Relaxed structures from a DFT study of Mn on Co's site at the prismatic ⟨a⟩ edge dislocation in Co (P63/mmc)

They can include metastable forms and reference structures, such as a clean host or a free molecule. Learned potentials proposed many of the starting structures, and made any amorphous part.

The defect in the dipole's cell (Co647Mn, net moment 1074 μB), relaxed in RPBE with the first 414 atoms held:
648
Lattice="34.2018 0 0 1.196 26.1624 0 0 0 8.156" pbc="T T T"
Co 28.325 1.156 0.001
Co 30.947 1.248 0.001
Co 17.907 1.325 0.001
Co 15.282 1.448 0.001
Co 33.582 1.363 0.001
Co 2.027 1.491 0.001
Co 4.681 1.609 0.001
Co 12.645 1.569 0.001
Co 7.336 1.68 0.001
Co 10.004 1.654 0.001
Co 21.863 3.33 0.001
Co 24.433 3.286 0.001
Co 27.003 3.29 0.001
Co 29.584 3.343 0.001
Co 19.279 3.416 0.001
Co 32.184 3.433 0.001
Co 0.604 3.548 0.001
Co 16.681 3.523 0.001
Co 14.055 3.643 0.001
Co 3.256 3.677 0.001
Co 5.948 3.788 0.001
Co 8.689 3.794 0.001
Co 11.393 3.764 0.001
Co 20.625 5.539 0.001
Co 23.17 5.476 0.001
Co 25.712 5.454 0
Co 28.258 5.478 0
Co 30.814 5.542 0
Co 18.069 5.632 0.001
Co 33.387 5.639 0
Co 15.489 5.74 0.001
Co 1.791 5.756 0
Co 4.462 5.893 0
Co 12.86 5.859 0.001
Co 7.307 5.96 0.001
Co 10.089 5.976 0.001
Co 24.451 7.643 0
Co 26.961 7.641 0
Co 21.945 7.691 0.001
Co 29.471 7.686 0
Co 19.448 7.778 0.001
Co 31.973 7.774 0
Co 16.964 7.889 0.001
Co 34.456 7.896 0.001
Co 14.511 8.026 0.001
Co 2.693 8.055 0.001
Co 12.108 8.194 0.001
Co 5.075 8.252 0.001
Co 7.418 8.374 0.002
Co 9.756 8.363 0.001
Co 33.101 10.05 0.001
Co 1.332 10.203 0.001
Co 15.864 10.191 0.001
Co 13.442 10.341 0.001
Co 3.75 10.373 0.001
Co 6.172 10.517 0.001
Co 11.025 10.488 0.001
Co 8.597 10.565 0.001
Co 34.24 12.359 0.001
Co 2.466 12.515 0.001
Co 14.72 12.501 0.001
Co 4.905 12.645 0.001
Co 12.286 12.629 0.001
Co 7.365 12.718 0.001
Co 9.833 12.71 0.001
Co 1.202 14.665 0.001
Co 3.648 14.791 0.001
Co 13.531 14.785 0.001
Co 6.114 14.875 0.001
Co 8.594 14.902 0.001
Co 11.071 14.87 0.001
Co 2.369 16.935 0.001
Co 4.845 17.024 0.001
Co 12.322 17.026 0.001
Co 7.337 17.072 0.001
Co 9.833 17.072 0.001
Co 1.031 19.062 0.001
Co 3.535 19.158 0.001
Co 6.054 19.223 0.001
Co 8.577 19.248 0.001
Co 11.097 19.229 0.001
Co 13.61 19.169 0.001
Co 2.163 21.256 0.001
Co 4.732 21.344 0.001
Co 14.95 21.284 0.001
Co 7.291 21.399 0.001
Co 9.845 21.406 0.001
Co 12.396 21.365 0.001
Co 34.966 23.315 0.001
Co 3.377 23.429 0.001
Co 5.975 23.517 0.001
Co 11.141 23.542 0.001
Co 13.726 23.47 0.001
Co 8.561 23.56 0.001
Co 17.711 25.425 0.001
Co 33.546 25.354 0.001
Co 1.986 25.481 0.001
Co 15.089 25.548 0.001
Co 4.62 25.599 0.001
Co 12.473 25.646 0.001
Co 7.243 25.683 0.001
Co 9.857 25.705 0.001
Co 29.657 0.562 2.04
Co 16.566 0.744 2.04
Co 32.291 0.679 2.04
Co 0.731 0.806 2.04
Co 3.376 0.924 2.04
Co 13.939 0.867 2.04
Co 6.025 1.021 2.04
Co 8.662 1.047 2.04
Co 11.309 0.97 2.04
Co 23.138 2.623 2.04
Co 25.718 2.604 2.04
Co 28.304 2.644 2.04
Co 20.552 2.698 2.04
Co 30.901 2.732 2.04
Co 17.96 2.802 2.04
Co 33.513 2.845 2.04
Co 15.352 2.922 2.04
Co 1.942 2.969 2.04
Co 12.724 3.042 2.04
Co 4.597 3.087 2.04
Co 10.064 3.137 2.04
Co 7.308 3.195 2.04
Co 21.884 4.802 2.04
Co 24.435 4.759 2.039
Co 26.988 4.764 2.04
Co 29.547 4.817 2.04
Co 19.329 4.884 2.04
Co 32.116 4.905 2.04
Co 0.498 5.011 2.04
Co 16.766 4.986 2.04
Co 3.113 5.12 2.04
Co 14.178 5.092 2.04
Co 5.794 5.2 2.04
Co 8.76 5.176 2.04
Co 11.54 5.184 2.04
Co 23.183 6.936 2.039
Co 25.704 6.915 2.039
Co 28.227 6.94 2.039
Co 20.671 6.998 2.04
Co 30.746 7.003 2.039
Co 18.172 7.089 2.04
Co 33.251 7.098 2.04
Co 1.523 7.213 2.04
Co 15.695 7.195 2.04
Co 3.937 7.349 2.04
Co 13.263 7.314 2.04
Co 10.896 7.438 2.04
Co 6.281 7.463 2.041
Co 8.582 7.479 2.041
Co 31.914 9.225 2.04
Co 17.037 9.339 2.04
Co 34.367 9.346 2.04
Co 2.593 9.495 2.04
Co 14.605 9.47 2.04
Co 12.192 9.616 2.04
Co 5.001 9.655 2.04
Co 9.791 9.741 2.04
Co 7.399 9.761 2.041
Co 33.081 11.494 2.04
Co 1.31 11.644 2.04
Co 15.879 11.634 2.04
Co 3.734 11.798 2.04
Co 13.454 11.774 2.04
Co 6.161 11.919 2.04
Co 11.028 11.897 2.04
Co 8.596 11.958 2.04
Co 34.246 13.8 2.04
Co 14.705 13.942 2.04
Co 2.472 13.952 2.04
Co 4.911 14.076 2.04
Co 7.362 14.142 2.04
Co 9.819 14.136 2.04
Co 12.267 14.062 2.04
Co 1.183 16.109 2.04
Co 3.635 16.233 2.04
Co 13.528 16.227 2.04
Co 6.105 16.314 2.04
Co 8.584 16.34 2.04
Co 11.061 16.309 2.04
Co 2.308 18.386 2.04
Co 4.811 18.475 2.04
Co 7.321 18.523 2.04
Co 9.83 18.522 2.04
Co 12.336 18.475 2.04
Co 35.093 20.521 2.04
Co 3.465 20.619 2.04
Co 13.654 20.628 2.04
Co 6.022 20.685 2.04
Co 8.568 20.71 2.04
Co 11.11 20.689 2.04
Co 33.674 22.612 2.04
Co 2.094 22.727 2.04
Co 4.695 22.818 2.04
Co 12.416 22.836 2.04
Co 14.999 22.752 2.04
Co 7.276 22.873 2.04
Co 9.846 22.879 2.04
Co 32.25 24.669 2.04
Co 16.37 24.843 2.04
Co 34.897 24.797 2.04
Co 3.33 24.912 2.04
Co 5.953 25.005 2.04
Co 8.555 25.049 2.04
Co 11.148 25.03 2.04
Co 13.756 24.95 2.04
Co 28.325 1.156 4.079
Co 30.947 1.248 4.079
Co 17.907 1.325 4.079
Co 15.282 1.448 4.079
Co 33.582 1.363 4.079
Co 2.027 1.491 4.079
Co 4.681 1.609 4.079
Co 12.645 1.569 4.079
Co 7.336 1.68 4.079
Co 10.004 1.654 4.079
Co 21.863 3.33 4.079
Co 24.433 3.286 4.079
Co 27.003 3.29 4.079
Co 29.584 3.343 4.079
Co 19.279 3.416 4.079
Co 32.184 3.433 4.079
Co 0.604 3.548 4.078
Co 16.681 3.523 4.079
Co 14.055 3.643 4.079
Co 3.256 3.677 4.079
Co 5.948 3.788 4.079
Co 8.689 3.794 4.079
Co 11.393 3.764 4.079
Co 20.625 5.539 4.079
Co 23.17 5.476 4.079
Co 25.712 5.454 4.078
Co 28.258 5.478 4.078
Co 30.814 5.542 4.078
Co 18.069 5.632 4.079
Co 33.387 5.639 4.078
Co 15.489 5.74 4.079
Co 1.791 5.756 4.078
Co 4.462 5.893 4.078
Co 12.86 5.859 4.079
Co 7.307 5.96 4.079
Co 10.089 5.976 4.079
Co 24.451 7.643 4.078
Co 26.961 7.641 4.078
Co 21.945 7.691 4.079
Co 29.471 7.686 4.078
Co 19.448 7.778 4.079
Co 31.973 7.774 4.078
Co 16.964 7.889 4.079
Co 34.456 7.897 4.079
Co 14.511 8.026 4.079
Co 2.693 8.055 4.079
Co 12.108 8.194 4.079
Co 5.075 8.252 4.079
Co 7.418 8.374 4.08
Co 9.756 8.363 4.079
Co 33.101 10.05 4.079
Co 1.332 10.203 4.079
Co 15.864 10.191 4.079
Co 13.442 10.341 4.079
Co 3.75 10.373 4.079
Co 6.172 10.517 4.079
Co 11.025 10.488 4.079
Co 8.597 10.565 4.079
Co 34.24 12.359 4.079
Co 2.466 12.515 4.079
Co 14.72 12.501 4.079
Co 4.905 12.645 4.079
Co 12.286 12.629 4.079
Co 7.365 12.718 4.079
Co 9.833 12.71 4.079
Co 1.202 14.665 4.079
Co 3.648 14.791 4.079
Co 13.531 14.785 4.079
Co 6.114 14.875 4.079
Co 8.594 14.902 4.079
Co 11.071 14.87 4.079
Co 2.369 16.935 4.079
Co 4.845 17.024 4.079
Co 12.322 17.026 4.079
Co 7.337 17.072 4.079
Co 9.833 17.072 4.079
Co 1.031 19.062 4.079
Co 3.535 19.158 4.079
Co 6.054 19.223 4.079
Co 8.577 19.248 4.079
Co 11.097 19.229 4.079
Co 13.61 19.169 4.079
Co 2.163 21.256 4.079
Co 4.732 21.344 4.079
Co 14.95 21.284 4.079
Co 7.291 21.399 4.079
Co 9.845 21.406 4.079
Co 12.396 21.365 4.079
Co 34.966 23.315 4.079
Co 3.377 23.429 4.079
Co 5.975 23.517 4.079
Co 11.141 23.542 4.079
Co 13.726 23.47 4.079
Co 8.561 23.56 4.079
Co 17.711 25.425 4.079
Co 33.546 25.354 4.079
Co 1.986 25.481 4.079
Co 15.089 25.548 4.079
Co 4.62 25.599 4.079
Co 12.473 25.646 4.079
Co 7.243 25.683 4.079
Co 9.857 25.705 4.079
Co 29.657 0.562 6.118
Co 16.566 0.744 6.118
Co 32.291 0.679 6.118
Co 0.731 0.806 6.118
Co 3.376 0.924 6.118
Co 13.939 0.867 6.118
Co 6.025 1.021 6.118
Co 8.662 1.047 6.118
Co 11.309 0.97 6.118
Co 23.138 2.623 6.118
Co 25.718 2.604 6.118
Co 28.304 2.644 6.118
Co 20.552 2.698 6.118
Co 30.901 2.732 6.118
Co 17.96 2.802 6.118
Co 33.513 2.845 6.118
Co 15.352 2.922 6.118
Co 1.942 2.969 6.118
Co 12.724 3.042 6.118
Co 4.597 3.087 6.118
Co 10.064 3.137 6.118
Co 7.308 3.195 6.118
Co 21.884 4.802 6.118
Co 24.435 4.759 6.117
Co 26.988 4.764 6.118
Co 29.547 4.817 6.118
Co 19.329 4.884 6.118
Co 32.116 4.905 6.118
Co 0.498 5.011 6.118
Co 16.766 4.986 6.118
Co 3.113 5.12 6.118
Co 14.178 5.092 6.118
Co 5.794 5.2 6.118
Co 8.76 5.176 6.118
Co 11.54 5.184 6.118
Co 23.183 6.936 6.117
Co 25.704 6.915 6.117
Co 28.227 6.94 6.117
Co 20.671 6.998 6.118
Co 30.746 7.003 6.117
Co 18.172 7.089 6.118
Co 33.251 7.098 6.118
Co 1.523 7.213 6.118
Co 15.695 7.195 6.118
Co 3.937 7.349 6.118
Co 13.263 7.314 6.118
Co 10.896 7.438 6.118
Co 6.281 7.463 6.119
Co 8.582 7.479 6.119
Co 31.914 9.225 6.118
Co 17.037 9.339 6.118
Co 34.367 9.346 6.118
Co 2.593 9.495 6.118
Co 14.605 9.47 6.118
Co 12.192 9.616 6.118
Co 5.001 9.655 6.118
Co 9.791 9.741 6.118
Co 7.399 9.761 6.119
Co 33.081 11.494 6.118
Co 1.31 11.644 6.118
Co 15.879 11.634 6.118
Co 3.734 11.798 6.118
Co 13.454 11.774 6.118
Co 6.161 11.919 6.118
Co 11.028 11.897 6.118
Co 8.596 11.958 6.118
Co 34.246 13.8 6.118
Co 14.705 13.942 6.118
Co 2.472 13.952 6.118
Co 4.911 14.076 6.118
Co 7.362 14.142 6.118
Co 9.819 14.136 6.118
Co 12.267 14.062 6.118
Co 1.183 16.109 6.118
Co 3.635 16.233 6.118
Co 13.528 16.227 6.118
Co 6.105 16.314 6.118
Co 8.584 16.34 6.118
Co 11.061 16.309 6.118
Co 2.308 18.386 6.118
Co 4.811 18.475 6.118
Co 7.321 18.523 6.118
Co 9.83 18.522 6.118
Co 12.336 18.475 6.118
Co 35.093 20.521 6.118
Co 3.465 20.619 6.118
Co 13.654 20.628 6.118
Co 6.022 20.685 6.118
Co 8.568 20.71 6.118
Co 11.11 20.689 6.118
Co 33.674 22.612 6.118
Co 2.094 22.727 6.118
Co 4.695 22.818 6.118
Co 12.416 22.836 6.118
Co 14.999 22.752 6.118
Co 7.276 22.873 6.118
Co 9.846 22.879 6.118
Co 32.25 24.669 6.118
Co 16.37 24.843 6.118
Co 34.897 24.797 6.118
Co 3.33 24.912 6.118
Co 5.953 25.005 6.118
Co 8.555 25.049 6.118
Co 11.148 25.03 6.118
Co 13.756 24.95 6.118
Co 23.129 1.138 0.001
Co 25.724 1.115 0.001
Co 20.519 1.22 0.001
Co 25.699 9.82 0
Co 28.178 9.846 0
Co 20.754 9.939 0.001
Co 23.221 9.854 0.001
Co 30.647 9.927 0
Co 18.301 10.057 0.001
Co 26.921 12.016 0.001
Co 22.014 12.102 0.002
Co 29.372 12.084 0
Co 19.579 12.229 0.001
Co 31.811 12.205 0
Co 17.148 12.364 0.001
Co 25.687 14.196 0.001
Co 23.256 14.257 0.002
Co 20.833 14.4 -0.001
Co 30.549 14.359 0
Co 18.406 14.537 0.001
Co 32.973 14.515 0.001
Co 15.974 14.668 0.001
Co 26.872 16.41 0.015
Co 22.106 16.56 0.016
Co 31.69 16.662 0.001
Co 17.25 16.829 0.001
Co 34.118 16.813 0.001
Co 14.795 16.94 0.001
Co 28.017 18.7 0.005
Co 21.025 18.859 0.004
Co 32.764 18.947 0
Co 18.589 18.973 0.002
Co 16.11 19.079 0.001
Co 22.729 20.995 0.002
Co 25.495 21.003 0.012
Co 28.465 20.969 0.002
Co 31.159 21.04 0.002
Co 20.096 21.078 0
Co 33.779 21.15 0.001
Co 17.511 21.182 0.001
Co 24.202 23.043 0
Co 26.96 22.974 0
Co 21.544 23.134 0.001
Co 29.675 23.072 0.002
Co 18.922 23.248 0.001
Co 32.333 23.19 0.001
Co 16.317 23.367 0.001
Co 25.613 25.122 0.001
Co 28.252 25.142 0.001
Co 22.962 25.204 0.001
Co 30.899 25.236 0.001
Co 20.333 25.305 0
Co 21.802 0.526 2.04
Co 24.421 0.464 2.04
Co 27.035 0.48 2.04
Co 19.185 0.624 2.04
Co 21.958 9.14 2.04
Co 24.448 9.091 2.039
Co 26.945 9.09 2.039
Co 29.438 9.136 2.039
Co 19.488 9.227 2.04
Co 23.21 11.293 2.04
Co 25.688 11.258 2.039
Co 28.17 11.284 2.039
Co 20.75 11.381 2.04
Co 30.635 11.367 2.04
Co 18.31 11.503 2.04
Co 24.45 13.441 2.04
Co 26.918 13.439 2.04
Co 21.998 13.539 2.04
Co 29.378 13.511 2.04
Co 31.819 13.641 2.04
Co 19.566 13.671 2.04
Co 17.137 13.808 2.04
Co 25.695 15.58 2.04
Co 28.12 15.633 2.04
Co 23.257 15.661 2.04
Co 20.845 15.835 2.04
Co 30.541 15.778 2.04
Co 18.422 15.981 2.04
Co 32.954 15.954 2.04
Co 15.984 16.113 2.04
Mn 24.579 17.827 2.039
Co 26.924 17.794 2.04
Co 29.247 17.89 2.04
Co 22.192 17.997 2.04
Co 19.781 18.148 2.04
Co 31.605 18.103 2.04
Co 17.322 18.279 2.04
Co 34.034 18.263 2.04
Co 14.835 18.39 2.04
Co 24.114 20.242 2.04
Co 26.914 20.197 2.04
Co 21.411 20.321 2.04
Co 29.792 20.261 2.04
Co 18.785 20.43 2.04
Co 32.484 20.405 2.04
Co 16.209 20.536 2.04
Co 22.87 22.428 2.04
Co 25.576 22.392 2.04
Co 28.314 22.372 2.04
Co 20.215 22.531 2.04
Co 31.015 22.48 2.04
Co 17.595 22.646 2.04
Co 24.267 24.526 2.04
Co 26.94 24.49 2.04
Co 21.622 24.61 2.04
Co 29.594 24.551 2.04
Co 18.992 24.723 2.04
Co 23.129 1.138 4.079
Co 25.723 1.115 4.079
Co 20.519 1.22 4.079
Co 25.699 9.82 4.078
Co 28.178 9.846 4.078
Co 20.754 9.939 4.079
Co 23.22 9.854 4.079
Co 30.647 9.927 4.079
Co 18.301 10.057 4.079
Co 24.464 12.021 4.081
Co 26.921 12.016 4.078
Co 22.014 12.102 4.078
Co 29.372 12.084 4.079
Co 19.579 12.229 4.079
Co 31.811 12.205 4.079
Co 17.148 12.364 4.079
Co 25.687 14.196 4.078
Co 28.119 14.243 4.081
Co 23.256 14.257 4.078
Co 20.833 14.4 4.08
Co 30.549 14.359 4.079
Co 18.406 14.537 4.079
Co 32.973 14.515 4.079
Co 15.974 14.668 4.079
Co 24.491 16.401 4.12
Co 26.872 16.41 4.065
Co 29.279 16.5 4.081
Co 22.106 16.56 4.064
Co 19.685 16.701 4.081
Co 31.69 16.662 4.079
Co 17.25 16.829 4.079
Co 34.118 16.813 4.079
Co 14.795 16.94 4.079
Co 23.393 18.75 4.13
Co 25.714 18.71 4.136
Co 28.017 18.7 4.074
Co 30.356 18.808 4.081
Co 21.025 18.859 4.076
Co 32.764 18.947 4.08
Co 18.589 18.973 4.078
Co 16.11 19.079 4.079
Co 22.728 20.995 4.079
Co 25.496 21.003 4.068
Co 28.465 20.969 4.078
Co 31.159 21.04 4.078
Co 20.096 21.078 4.081
Co 33.779 21.15 4.079
Co 17.511 21.182 4.08
Co 24.202 23.043 4.08
Co 26.96 22.974 4.08
Co 21.544 23.134 4.08
Co 29.675 23.072 4.078
Co 18.922 23.248 4.08
Co 32.333 23.19 4.079
Co 16.317 23.367 4.079
Co 25.613 25.122 4.079
Co 28.252 25.142 4.079
Co 22.962 25.204 4.079
Co 30.899 25.236 4.079
Co 20.333 25.305 4.08
Co 21.803 0.523 6.118
Co 24.42 0.462 6.118
Co 27.035 0.48 6.118
Co 19.187 0.622 6.118
Co 21.959 9.139 6.118
Co 24.448 9.091 6.117
Co 26.945 9.09 6.117
Co 29.438 9.136 6.117
Co 19.487 9.227 6.118
Co 23.21 11.293 6.118
Co 25.689 11.258 6.117
Co 28.17 11.285 6.117
Co 20.75 11.38 6.118
Co 30.635 11.368 6.118
Co 18.309 11.502 6.118
Co 26.919 13.438 6.118
Co 21.995 13.533 6.118
Co 24.45 13.451 6.118
Co 29.378 13.514 6.118
Co 31.818 13.643 6.118
Co 19.563 13.668 6.118
Co 17.136 13.807 6.118
Co 25.696 15.592 6.118
Co 28.112 15.641 6.118
Co 23.249 15.668 6.118
Co 20.842 15.829 6.118
Co 30.535 15.782 6.118
Co 18.42 15.979 6.118
Co 32.952 15.955 6.118
Co 15.982 16.113 6.118
Co 24.532 17.787 6.118
Co 26.885 17.781 6.118
Co 29.22 17.903 6.118
Co 22.166 17.961 6.118
Co 19.772 18.146 6.118
Co 31.597 18.101 6.118
Co 17.318 18.28 6.118
Co 34.031 18.262 6.118
Co 14.834 18.39 6.118
Co 24.19 20.198 6.118
Co 26.954 20.204 6.118
Co 21.422 20.303 6.118
Co 29.803 20.268 6.118
Co 18.788 20.429 6.118
Co 32.483 20.405 6.118
Co 16.209 20.536 6.118
Co 22.878 22.407 6.118
Co 25.581 22.376 6.118
Co 28.321 22.376 6.118
Co 20.221 22.524 6.118
Co 31.017 22.483 6.118
Co 17.596 22.645 6.118
Co 24.269 24.518 6.118
Co 26.939 24.487 6.118
Co 21.628 24.603 6.118
Co 29.595 24.552 6.118
Co 18.994 24.721 6.118
Co 24.491 16.401 8.116
Co 23.394 18.75 8.106
Co 25.714 18.71 8.099
Co 24.464 12.021 8.154
Co 28.119 14.243 8.154
Co 29.279 16.5 8.154
Co 19.685 16.701 8.155
Co 30.356 18.808 8.154
